Relaxed structures from a DFT study of an O vacancy near the interface of amorphous SiO2 on amorphous InGaZnO4 (model 2)

They can include metastable forms and reference structures, such as a clean host or a free molecule. Learned potentials proposed many of the starting structures, and made any amorphous part.

A reaction's end (Ga20HIn20O149Si35Zn20, charge +1), relaxed in r2SCAN:
245
Lattice="11 0 0 0 11 0 0 0 26.7144" pbc="T T T"
O 6.986 1.406 0.13
In 8.39 5.756 0.055
In 0.02 9.033 0.093
O 3.543 9.072 0.14
Zn 9.017 1.138 0.244
O 7.259 3.915 0.467
Zn 10.703 3.525 0.608
O 6.696 6.874 0.705
O 6.849 9.467 0.901
Zn 5.927 0.151 1.04
O 9.764 10.541 1.002
Ga 2.563 10.526 1.129
Zn 2.679 7.575 1.247
O 9.754 7.806 1.3
O 3.968 6.249 1.685
O 4.244 0.037 1.816
O 9.522 2.403 1.767
Zn 2.329 2.561 1.753
O 1.464 9.171 1.818
O 0.992 4.079 2.005
O 9.063 5.314 2.057
O 1.628 0.85 2.163
In 8.519 9.22 2.287
Zn 10.71 6.536 2.353
Zn 10.56 0.737 2.459
In 7.879 3.429 2.564
In 5.729 6.661 2.587
O 3.54 3.345 2.947
O 1.492 6.833 2.934
In 2.851 5.259 3.2
O 6.59 1.987 3.336
O 7.474 7.632 3.447
Ga 4.559 10.258 3.493
O 8.935 10.825 3.541
O 6.745 5.059 3.631
Ga 1.621 8.585 3.65
O 3.525 8.754 3.717
In 0.06 3.624 3.809
Ga 8.488 5.967 3.823
O 6.365 10.185 3.754
Zn 4.808 2.399 4.012
O 0.153 1.647 4.242
Zn 1.908 0.832 4.285
Ga 7.351 0.671 4.43
O 9.13 4.067 4.384
O 4.441 6.268 4.416
O 10.071 6.714 4.402
O 3.853 0.634 4.498
O 0.904 10.017 4.618
O 1.541 4.649 5.074
Zn 6.881 8.675 5.118
Zn 10.075 0.1 5.157
Ga 5.724 5.147 5.33
Ga 3.713 7.723 5.46
O 1.781 7.781 5.544
O 8.619 1.352 5.645
O 4.557 3.65 5.583
O 5.026 9.023 5.964
Ga 2.76 3.622 6.133
In 0.237 6.344 6.119
O 6.642 6.74 6.127
O 8.305 9.572 6.096
O 6.167 0.974 6.231
O 2.346 1.807 6.277
In 9.015 3.256 6.404
O 7.027 4.232 6.413
In 4.294 0.085 6.518
Ga 1.075 9.488 6.466
O 10.973 10.98 6.934
O 3.968 6.681 7.031
O 9.536 5.32 7.113
Zn 7.849 0.396 7.287
Zn 6.139 2.693 7.275
Ga 7.718 5.801 7.334
O 2.681 9.888 7.256
Ga 0.875 1.496 7.414
O 10.871 3.03 7.403
O 10.854 8.324 7.442
Zn 5.556 7.758 7.495
Ga 9.034 8.841 7.579
O 2.799 4.12 7.893
O 8.034 2.28 8.128
O 1.052 6.101 8.18
Ga 2.958 5.957 8.36
O 8.186 7.41 8.371
O 4.402 0.628 8.588
Zn 10.965 4.522 8.646
O 8.36 10.134 8.783
Zn 3.324 2.515 8.872
O 5.392 3.068 9.012
O 1.645 1.451 9.09
O 7.177 5.248 9.084
O 5.401 8.744 9.063
Ga 0.647 7.819 9.226
In 3.518 9.72 9.169
O 2.56 7.75 9.541
Ga 8.588 2.714 9.805
O 4.152 5.758 9.811
Ga 8.697 6.186 9.831
Ga 5.636 4.65 9.931
O 0.503 9.584 10.028
Zn 9.835 10.577 9.999
O 9.486 4.395 10.144
O 9.936 1.512 10.189
O 10.315 7.079 10.248
In 7.028 8.957 10.294
In 5.256 1.339 10.428
Ga 0.672 2.002 10.523
O 3.676 2.644 10.855
O 1.029 3.811 10.863
O 7.34 2.181 11.098
Ga 3.686 7.093 11.117
O 3.483 10.611 11.054
O 7.868 7.132 11.203
O 6.098 10.633 11.324
O 8.735 9.747 11.517
Ga 2.729 3.917 11.669
In 1.559 10.124 11.744
O 5.877 4.756 11.773
Zn 10.572 4.694 11.905
O 5.288 7.867 11.871
O 0.897 1.106 12.104
O 2.962 5.699 12.228
In 9.639 7.957 12.262
O 2.696 8.281 12.266
In 7.674 0.434 12.397
Zn 6.891 3.396 12.679
In 4.402 9.663 12.733
In 6.666 6.431 12.793
O 10.751 6.307 12.869
Zn 1.441 7.067 13.139
O 0.295 9.063 13.316
O 6.204 1.807 13.478
O 2.595 3.435 13.452
O 10.319 3.479 13.615
O 8.044 4.745 13.56
O 2.435 10.493 13.808
O 8.975 0.722 13.871
In 0.935 2.119 13.883
O 8.148 7.583 13.875
In 3.46 5.123 14.241
O 5.54 10.459 14.235
O 5.252 6.276 14.456
Si 1.131 9.863 14.494
Si 9.153 4.103 14.582
Si 5.608 0.985 14.752
O 0.165 0.079 15.012
O 2.147 6.532 15.054
O 4.171 1.604 15.212
Si 9.525 10.986 15.162
O 8.289 3.034 15.449
Si 8.161 8.116 15.399
O 8.973 9.496 15.378
O 1.616 2.47 15.739
O 9.836 5.016 15.775
Si 5.283 7.264 15.775
O 3.992 8.242 15.769
O 1.413 8.937 15.789
O 6.601 8.156 15.871
O 6.592 1.137 16.051
Si 3.153 2.455 16.102
Si 2.465 7.756 16.074
O 3.819 4.045 16.17
O 9.189 0.793 16.516
Si 7.974 1.85 16.494
O 8.883 7.253 16.562
O 5.095 6.237 17.022
Si 9.369 5.824 17.094
Si 4.632 4.755 17.436
O 3.184 1.992 17.645
O 2.358 7.392 17.649
O 5.891 3.86 17.807
O 8.208 5.069 17.926
O 7.96 2.416 18.012
O 10.539 6.108 18.226
O 0.716 0.846 18.426
Si 7.357 3.82 18.494
O 3.669 4.838 18.717
Si 2.065 1.736 18.756
Si 2.194 7.74 19.218
O 1.466 3.165 19.308
O 9.958 9.819 19.327
O 2.456 9.303 19.522
Si 10.81 0.198 19.614
Si 0.067 6.71 19.621
O 2.966 0.938 19.852
O 7.269 3.873 20.101
O 3.28 6.981 20.142
Si 3.797 5.461 20.207
O 9.777 1.218 20.355
O 10.009 7.537 20.54
Si 2.445 10.574 20.55
Si 1.407 3.86 20.742
O 0.232 5.185 20.672
Si 9.388 9.053 20.683
O 5.281 5.444 20.768
O 0.886 10.849 20.797
O 7.792 9.001 21.005
O 2.772 4.599 21.13
Si 6.476 4.521 21.355
H 10.68 5.244 21.503
Si 9.32 0.656 21.824
O 0.974 2.786 21.822
O 7.709 0.518 21.921
O 9.832 10.069 21.904
O 3.21 10.358 21.918
O 5.801 3.366 22.249
O 7.473 5.481 22.156
Si 7.251 9.966 22.249
O 5.663 9.795 22.306
O 9.959 1.593 22.969
Si 4.411 10.574 22.966
O 4.86 1.106 23.199
Si 0.427 2.223 23.243
O 9.805 5.079 23.227
O 8.873 7.426 23.335
Si 8.366 5.884 23.44
Si 5.274 2.618 23.569
O 7.849 9.711 23.738
O 1.334 1.161 24.054
O 3.913 3.302 24.174
O 0.508 3.488 24.219
O 1.032 6.012 24.253
Si 8.895 8.654 24.404
O 3.909 9.946 24.357
Si 10.852 4.925 24.472
O 6.432 2.748 24.706
O 7.696 5.527 24.824
O 3.274 7.365 24.802
O 10.322 9.17 24.863
Si 2.123 6.385 25.4
O 5.618 8.372 25.441
Si 4.031 8.693 25.373
Si 1.196 1.251 25.692
Si 3.466 3.498 25.718
O 8.175 8.098 25.774
O 2.8 4.957 25.906
O 10.247 4.928 25.985
O 10.773 1.839 26.183
O 2.366 2.358 26.253
Si 6.374 2.858 26.335
O 1.536 10.798 26.29
Si 6.758 8.243 26.549
O 4.773 3.143 26.645
O 1.339 7.15 26.583

A reaction's end (Ga20HIn20O149Si35Zn20, charge +1), relaxed in HSE06:
245
Lattice="11 0 0 0 11 0 0 0 26.7144" pbc="T T T"
O 6.94 1.393 0.095
In 8.336 5.686 0.052
In 0.006 9.044 0.09
O 3.533 9.084 0.114
Zn 8.999 1.139 0.206
O 7.223 3.886 0.497
Zn 10.687 3.514 0.626
O 6.719 6.873 0.724
O 6.821 9.443 0.914
Zn 5.878 0.106 0.952
O 9.748 10.553 0.983
Ga 2.546 10.548 1.112
Zn 2.689 7.59 1.231
O 9.784 7.854 1.345
O 9.477 2.389 1.737
Zn 2.316 2.595 1.748
O 3.987 6.283 1.713
O 4.231 0.031 1.807
O 1.474 9.187 1.81
O 0.959 4.085 2.031
O 9.042 5.324 2.05
O 1.627 0.873 2.151
Zn 10.725 6.534 2.337
In 8.518 9.233 2.273
Zn 10.547 0.761 2.434
In 7.89 3.43 2.586
In 5.749 6.67 2.597
O 1.508 6.847 2.938
O 3.511 3.372 2.969
In 2.873 5.293 3.213
O 6.594 2.023 3.377
O 7.477 7.646 3.453
Ga 4.554 10.282 3.489
O 8.927 10.823 3.534
O 6.758 5.078 3.644
Ga 1.636 8.601 3.64
O 3.53 8.778 3.738
Ga 8.497 5.981 3.804
O 6.35 10.202 3.779
In 0.088 3.642 3.851
Zn 4.797 2.42 4.019
O 0.151 1.66 4.224
Zn 1.903 0.834 4.268
Ga 7.355 0.675 4.415
O 9.145 4.057 4.373
O 4.451 6.286 4.427
O 10.085 6.688 4.399
O 3.85 0.645 4.511
O 0.914 10.02 4.616
Zn 10.083 0.118 5.144
O 1.548 4.67 5.093
Zn 6.879 8.691 5.122
Ga 5.737 5.16 5.333
Ga 3.714 7.737 5.468
O 1.783 7.798 5.547
O 8.609 1.348 5.64
O 4.561 3.68 5.587
O 5.026 9.027 5.986
Ga 2.772 3.644 6.144
In 0.25 6.365 6.109
O 6.637 6.733 6.146
O 8.303 9.572 6.112
O 6.157 0.977 6.262
O 2.343 1.838 6.281
In 9.002 3.249 6.384
O 7.041 4.233 6.415
In 4.302 0.082 6.525
Ga 1.09 9.503 6.465
O 10.993 10.994 6.919
O 3.947 6.703 7.045
O 9.543 5.324 7.088
Zn 7.848 0.387 7.279
Zn 6.153 2.698 7.284
Ga 7.73 5.799 7.331
O 2.69 9.901 7.272
Ga 0.877 1.515 7.407
O 10.849 3.029 7.377
O 10.867 8.343 7.448
Zn 5.547 7.754 7.504
Ga 9.046 8.84 7.58
O 2.811 4.133 7.903
O 8.048 2.277 8.132
O 1.046 6.109 8.172
Ga 2.951 5.966 8.371
O 8.211 7.401 8.358
O 4.399 0.623 8.604
Zn 10.911 4.547 8.583
O 8.369 10.122 8.79
Zn 3.317 2.521 8.886
O 5.403 3.075 9.021
O 1.627 1.483 9.09
O 7.173 5.269 9.08
O 5.412 8.739 9.08
Ga 0.643 7.823 9.229
In 3.537 9.709 9.173
O 2.553 7.747 9.555
Ga 8.601 2.706 9.806
O 4.148 5.76 9.823
Ga 8.69 6.197 9.829
Ga 5.638 4.662 9.927
Zn 9.834 10.577 10.014
O 9.485 4.398 10.13
O 0.493 9.575 10.052
O 9.941 1.51 10.215
O 10.307 7.086 10.248
In 7.043 8.985 10.28
In 5.281 1.351 10.406
Ga 0.676 1.988 10.548
O 3.702 2.635 10.865
O 1.038 3.776 10.935
O 7.354 2.171 11.103
Ga 3.672 7.077 11.136
O 3.469 10.559 11.062
O 7.855 7.152 11.191
O 6.098 10.646 11.305
O 8.722 9.747 11.526
Ga 2.742 3.885 11.695
O 5.907 4.76 11.764
In 1.556 10.097 11.754
Zn 10.566 4.678 11.909
O 5.261 7.853 11.901
O 0.914 1.084 12.125
O 2.973 5.668 12.252
In 9.631 7.954 12.251
O 2.677 8.252 12.284
In 7.659 0.425 12.403
Zn 6.899 3.39 12.678
In 4.392 9.647 12.73
In 6.66 6.435 12.773
O 10.731 6.304 12.855
Zn 1.431 7.027 13.136
O 0.278 9.05 13.315
O 6.215 1.803 13.491
O 2.633 3.406 13.477
O 10.331 3.437 13.628
O 8.057 4.71 13.585
O 2.422 10.46 13.819
O 8.928 0.655 13.906
In 0.964 2.109 13.891
O 8.13 7.577 13.857
O 5.545 10.451 14.206
In 3.479 5.091 14.254
O 5.264 6.24 14.452
Si 1.112 9.841 14.491
Si 9.167 4.061 14.589
Si 5.619 0.965 14.749
O 0.15 0.048 15.024
O 2.161 6.488 15.069
O 4.181 1.56 15.219
Si 9.514 10.938 15.184
Si 8.144 8.087 15.384
O 9.001 9.436 15.411
O 8.325 3.002 15.488
O 1.647 2.445 15.746
Si 5.287 7.245 15.749
O 4 8.228 15.72
O 9.869 4.987 15.761
O 6.584 8.16 15.846
O 1.408 8.897 15.776
Si 2.483 7.742 16.03
O 6.594 1.115 16.053
Si 3.179 2.415 16.118
O 3.873 3.997 16.172
O 9.175 0.738 16.54
Si 7.977 1.811 16.512
O 8.8 7.173 16.537
O 5.084 6.235 17.005
Si 9.389 5.791 17.066
Si 4.668 4.739 17.426
O 2.433 7.411 17.633
O 3.204 1.936 17.655
O 5.954 3.908 17.829
O 7.944 2.365 18.034
O 8.329 4.997 17.985
O 10.579 6.186 18.147
O 0.773 0.751 18.386
Si 7.407 3.788 18.529
Si 2.05 1.728 18.747
O 3.675 4.818 18.679
Si 2.587 7.871 19.137
O 1.431 3.135 19.259
O 9.887 9.755 19.252
O 2.99 9.375 19.424
Si 10.878 0.035 19.539
H 1.074 7.574 19.615
Si 10.852 6.477 19.685
O 2.912 1.015 19.928
O 7.325 3.851 20.132
O 3.328 6.913 20.147
Si 3.812 5.365 20.193
O 9.983 1.123 20.346
O 0.374 5.208 20.488
O 9.908 7.471 20.498
Si 2.582 10.557 20.505
Si 9.354 9.012 20.631
O 0.99 10.406 20.562
Si 1.362 3.895 20.677
O 5.303 5.378 20.715
O 7.774 8.99 20.983
O 2.799 4.508 21.093
Si 6.494 4.496 21.365
O 7.797 0.504 21.832
Si 9.414 0.601 21.784
O 0.948 2.822 21.782
O 9.881 10.002 21.837
O 3.239 10.392 21.928
O 5.807 3.335 22.237
O 7.405 5.497 22.199
Si 7.286 9.986 22.217
O 5.697 9.85 22.282
O 10.007 1.54 22.94
Si 4.444 10.591 22.977
O 4.876 1.114 23.249
Si 0.437 2.264 23.209
O 9.653 5.018 23.377
O 8.83 7.419 23.357
Si 8.285 5.892 23.498
Si 5.273 2.637 23.577
O 7.891 9.743 23.701
O 1.355 1.212 24.033
O 3.912 3.327 24.161
O 0.48 3.504 24.212
O 0.957 6.02 24.28
O 3.949 9.927 24.343
Si 8.894 8.661 24.4
Si 10.789 4.918 24.501
O 6.426 2.789 24.71
O 3.228 7.378 24.775
O 7.548 5.617 24.869
O 10.327 9.155 24.859
Si 2.081 6.399 25.384
Si 4.022 8.674 25.359
O 5.599 8.321 25.457
Si 1.193 1.283 25.667
Si 3.449 3.525 25.697
O 8.169 8.161 25.782
O 2.791 4.984 25.882
O 10.215 4.918 26.03
O 10.769 1.847 26.17
O 2.35 2.397 26.242
Si 6.342 2.855 26.337
O 1.541 10.834 26.269
O 4.746 3.157 26.632
O 1.335 7.164 26.588
Si 6.756 8.226 26.55

A reaction's end (Ga20HIn20O149Si35Zn20, charge +1), relaxed in HSE06:
245
Lattice="11 0 0 0 11 0 0 0 26.7144" pbc="T T T"
In 8.334 5.65 0.034
O 6.941 1.36 0.095
In 0.018 9.033 0.093
O 3.549 9.086 0.101
Zn 8.995 1.122 0.205
O 7.224 3.852 0.479
Zn 10.689 3.494 0.623
O 6.728 6.844 0.72
Zn 5.876 0.064 0.933
O 6.837 9.414 0.913
O 9.755 10.542 0.986
Ga 2.553 10.546 1.104
Zn 2.708 7.593 1.225
O 9.808 7.851 1.361
O 9.477 2.377 1.738
Zn 2.314 2.597 1.741
O 3.997 6.283 1.716
O 4.236 0.023 1.804
O 1.491 9.181 1.806
O 0.952 4.088 2.03
O 9.036 5.314 2.042
O 1.63 0.871 2.147
Zn 10.741 6.506 2.321
In 8.534 9.225 2.275
Zn 10.55 0.758 2.429
In 7.891 3.426 2.579
In 5.76 6.669 2.595
O 1.515 6.843 2.942
O 3.501 3.371 2.975
In 2.881 5.297 3.215
O 6.595 2.029 3.381
O 7.483 7.645 3.456
Ga 4.554 10.284 3.49
O 8.928 10.822 3.535
O 6.76 5.079 3.647
Ga 1.635 8.598 3.636
O 3.528 8.781 3.743
Ga 8.504 5.977 3.796
O 6.35 10.203 3.781
In 0.091 3.643 3.854
Zn 4.799 2.426 4.018
O 0.156 1.661 4.225
Zn 1.904 0.829 4.25
Ga 7.361 0.676 4.404
O 9.146 4.055 4.372
O 4.455 6.292 4.431
O 10.092 6.678 4.392
O 3.847 0.651 4.504
O 0.911 10.02 4.61
Zn 10.084 0.128 5.142
O 1.548 4.672 5.098
Zn 6.876 8.694 5.121
Ga 5.741 5.168 5.335
Ga 3.713 7.745 5.468
O 8.604 1.351 5.64
O 4.564 3.686 5.589
O 1.78 7.802 5.551
O 5.021 9.039 5.987
Ga 2.776 3.648 6.144
In 0.251 6.368 6.105
O 8.296 9.577 6.115
O 6.635 6.745 6.157
O 6.147 0.99 6.27
O 2.353 1.842 6.293
In 8.996 3.256 6.381
O 7.04 4.246 6.424
In 4.29 0.1 6.522
Ga 1.087 9.508 6.46
O 10.992 0.001 6.917
O 3.942 6.716 7.049
O 9.539 5.336 7.094
Zn 7.835 0.395 7.273
Zn 6.145 2.71 7.286
Ga 7.727 5.811 7.341
O 2.684 9.912 7.269
Ga 0.876 1.523 7.405
O 10.845 3.037 7.374
Zn 5.54 7.77 7.504
O 10.862 8.352 7.451
Ga 9.043 8.85 7.581
O 2.808 4.144 7.902
O 8.044 2.289 8.131
O 1.042 6.123 8.179
Ga 2.945 5.974 8.369
O 8.207 7.416 8.373
O 4.387 0.643 8.603
Zn 10.904 4.559 8.575
O 8.364 10.137 8.789
Zn 3.307 2.533 8.886
O 5.401 3.093 9.027
O 1.615 1.499 9.095
O 7.167 5.285 9.094
O 5.404 8.754 9.082
Ga 0.636 7.837 9.23
In 3.529 9.727 9.169
O 2.547 7.768 9.56
Ga 8.595 2.726 9.802
O 4.134 5.772 9.829
Ga 8.685 6.214 9.842
Ga 5.628 4.68 9.935
O 0.489 9.593 10.047
Zn 9.832 10.595 10.003
O 9.482 4.415 10.132
O 9.931 1.529 10.224
O 10.305 7.102 10.262
In 7.041 8.997 10.274
In 5.27 1.369 10.403
Ga 0.666 2.017 10.548
O 3.696 2.661 10.868
O 1.037 3.804 10.932
O 7.348 2.194 11.099
Ga 3.66 7.106 11.13
O 3.461 10.592 11.054
O 7.849 7.165 11.211
O 6.091 10.663 11.3
O 8.716 9.762 11.52
Ga 2.743 3.921 11.691
In 1.548 10.127 11.747
O 5.887 4.788 11.781
Zn 10.572 4.709 11.902
O 5.253 7.878 11.891
O 0.905 1.112 12.124
O 2.962 5.705 12.254
In 9.618 7.974 12.261
O 2.674 8.289 12.284
In 7.662 0.448 12.382
Zn 6.881 3.407 12.673
In 4.392 9.68 12.711
In 6.632 6.467 12.789
O 10.721 6.325 12.871
Zn 1.425 7.061 13.127
O 0.262 9.082 13.302
O 6.222 1.808 13.478
O 2.631 3.448 13.473
O 10.329 3.441 13.618
O 8.039 4.712 13.604
O 2.398 10.501 13.816
O 8.868 0.612 13.94
In 0.983 2.127 13.893
O 8.105 7.586 13.888
O 5.519 10.465 14.214
In 3.469 5.132 14.262
O 5.221 6.33 14.477
Si 1.091 9.874 14.481
Si 9.164 4.053 14.577
Si 5.611 0.984 14.738
O 0.125 0.077 15.021
O 2.143 6.532 15.058
O 4.173 1.605 15.171
Si 9.496 10.922 15.208
Si 8.112 8.096 15.414
O 8.359 3.002 15.511
O 9.033 9.401 15.462
O 1.657 2.505 15.742
O 9.875 5.004 15.744
Si 5.245 7.307 15.8
O 3.948 8.278 15.845
O 1.366 8.926 15.764
O 6.557 8.209 15.88
O 6.573 1.147 16.05
Si 3.194 2.451 16.102
Si 2.428 7.77 16.062
O 3.901 4.029 16.17
Si 7.968 1.809 16.522
O 9.145 0.714 16.563
O 8.728 7.139 16.577
Si 9.371 5.771 17.049
O 5.04 6.284 17.038
Si 4.719 4.757 17.423
O 3.249 1.937 17.619
H 0.515 6.557 17.564
O 2.151 7.334 17.619
O 6.096 4.019 17.698
O 7.949 2.358 18.045
O 8.511 4.962 18.115
O 10.716 6.254 18.055
O 0.804 0.784 18.402
Si 7.455 3.792 18.543
O 3.793 4.718 18.72
Si 2.144 1.685 18.752
Si 2.213 7.711 19.225
O 1.556 3.09 19.301
O 10.022 9.781 19.287
O 2.539 9.26 19.47
Si 10.886 0.15 19.586
O 3.059 0.869 19.819
Si 0.168 6.625 19.795
O 3.366 6.925 20.008
O 7.255 3.838 20.124
Si 3.838 5.399 20.192
O 9.857 1.176 20.312
O 0.339 5.148 20.42
O 10.013 7.501 20.492
Si 2.521 10.521 20.516
Si 9.431 9.031 20.639
Si 1.39 3.901 20.681
O 5.304 5.436 20.786
O 0.961 10.781 20.759
O 7.839 8.988 20.961
O 2.794 4.583 21.104
Si 6.477 4.501 21.383
Si 9.386 0.635 21.782
O 0.985 2.832 21.794
O 7.776 0.496 21.873
O 9.885 10.043 21.855
O 3.272 10.284 21.885
O 5.791 3.335 22.245
O 7.447 5.464 22.189
Si 7.316 9.952 22.211
O 5.729 9.792 22.271
O 10.003 1.579 22.924
Si 4.463 10.538 22.934
O 4.867 1.077 23.181
Si 0.452 2.259 23.203
O 9.682 4.977 23.381
O 8.873 7.38 23.362
Si 8.318 5.856 23.49
Si 5.26 2.59 23.559
O 7.907 9.694 23.7
O 1.343 1.185 24.03
O 3.898 3.268 24.158
O 0.516 3.484 24.23
O 0.972 6.006 24.285
O 3.973 9.903 24.321
Si 8.915 8.624 24.401
Si 10.814 4.895 24.507
O 6.409 2.728 24.701
O 3.245 7.359 24.778
O 7.56 5.58 24.851
O 10.343 9.13 24.866
Si 4.04 8.662 25.349
Si 2.099 6.38 25.388
O 5.615 8.303 25.457
Si 1.185 1.266 25.662
Si 3.448 3.494 25.692
O 8.189 8.118 25.783
O 2.809 4.961 25.877
O 10.229 4.903 26.034
O 10.761 1.828 26.171
O 2.342 2.377 26.247
Si 6.338 2.817 26.326
O 1.538 10.819 26.269
Si 6.773 8.197 26.547
O 4.745 3.126 26.629
O 1.354 7.143 26.594
